Relaxed crystal structures

Mg5HgIn3Al (P4mm), relaxed in r2SCAN:
{"group": "P4mm", "cell": {"a": 3.169, "c": 21.485}, "sites": [["Al", "1a", 0, 0, 0], ["Mg", "1b", 0.5, 0.5, 0.0935], ["In", "1a", 0, 0, 0.1983], ["Mg", "1b", 0.5, 0.5, 0.3036], ["Hg", "1a", 0, 0, 0.3958], ["Mg", "1b", 0.5, 0.5, 0.4878], ["In", "1a", 0, 0, 0.5935], ["Mg", "1b", 0.5, 0.5, 0.6967], ["In", "1a", 0, 0, 0.801], ["Mg", "1b", 0.5, 0.5, 0.9069]]}

Mg5HgGa3Al (P4mm), relaxed in r2SCAN:
{"group": "P4mm", "cell": {"a": 3.042, "c": 20.556}, "sites": [["Al", "1a", 0, 0, 0], ["Mg", "1b", 0.5, 0.5, 0.1028], ["Ga", "1a", 0, 0, 0.1999], ["Mg", "1b", 0.5, 0.5, 0.2968], ["Hg", "1a", 0, 0, 0.4016], ["Mg", "1b", 0.5, 0.5, 0.5064], ["Ga", "1a", 0, 0, 0.6032], ["Mg", "1b", 0.5, 0.5, 0.7011], ["Ga", "1a", 0, 0, 0.7992], ["Mg", "1b", 0.5, 0.5, 0.897]]}

Mg5HgTl3Al (P4mm), relaxed in PBE:
{"group": "P4mm", "cell": {"a": 3.548, "c": 18.571}, "sites": [["Al", "1a", 0, 0, 0], ["Mg", "1b", 0.5, 0.5, 0.0883], ["Tl", "1a", 0, 0, 0.1933], ["Mg", "1b", 0.5, 0.5, 0.3034], ["Hg", "1a", 0, 0, 0.3936], ["Mg", "1b", 0.5, 0.5, 0.4839], ["Tl", "1a", 0, 0, 0.5923], ["Mg", "1b", 0.5, 0.5, 0.6971], ["Tl", "1a", 0, 0, 0.8052], ["Mg", "1b", 0.5, 0.5, 0.9119]]}

Mg5HgGa3Al (R3m), relaxed in r2SCAN:
{"group": "R3m", "cell": {"a": 4.761, "c": 29.249}, "sites": [["Al", "3a", 0, 0, 0], ["Mg", "3a", 0, 0, 0.0994], ["Hg", "3a", 0, 0, 0.199], ["Mg", "3a", 0, 0, 0.2984], ["Ga", "3a", 0, 0, 0.3964], ["Mg", "3a", 0, 0, 0.4988], ["Ga", "3a", 0, 0, 0.6048], ["Mg", "3a", 0, 0, 0.7019], ["Ga", "3a", 0, 0, 0.7987], ["Mg", "3a", 0, 0, 0.8996]]}

Mg5HgIn3Al (R3m), relaxed in PBE:
{"group": "R3m", "cell": {"a": 5.011, "c": 31.061}, "sites": [["Al", "3a", 0, 0, 0], ["Mg", "3a", 0, 0, 0.0989], ["Hg", "3a", 0, 0, 0.2], ["Mg", "3a", 0, 0, 0.2999], ["In", "3a", 0, 0, 0.3981], ["Mg", "3a", 0, 0, 0.5036], ["In", "3a", 0, 0, 0.6042], ["Mg", "3a", 0, 0, 0.6997], ["In", "3a", 0, 0, 0.7995], ["Mg", "3a", 0, 0, 0.9007]]}

Mg5HgGa3Al (R3m), relaxed in PBE:
{"group": "R3m", "cell": {"a": 4.815, "c": 29.799}, "sites": [["Al", "3a", 0, 0, 0], ["Mg", "3a", 0, 0, 0.0991], ["Hg", "3a", 0, 0, 0.1994], ["Mg", "3a", 0, 0, 0.2992], ["Ga", "3a", 0, 0, 0.397], ["Mg", "3a", 0, 0, 0.499], ["Ga", "3a", 0, 0, 0.6051], ["Mg", "3a", 0, 0, 0.7018], ["Ga", "3a", 0, 0, 0.7983], ["Mg", "3a", 0, 0, 0.9001]]}
